Relaxed structures: bilayer SbAsO4

The layers stand free in vacuum.

One layer alone (2 As, 8 O and 2 Sb atoms), relaxed in r2SCAN+rVV10:
12
Lattice="4.7811 0 0 0 6.9582 0 0 0 22.68" pbc="T T F"
Sb 4.179 5.219 12.362
O 4.276 0.388 12.49
O 4.276 3.091 12.49
O 1.285 5.219 13.025
As 3.886 1.74 13.373
O 2.21 1.74 13.743
O 3.57 5.219 14.266
As 1.894 5.219 14.637
O 4.495 1.74 14.986
O 1.504 3.867 15.52
O 1.504 6.57 15.52
Sb 1.601 1.74 15.648
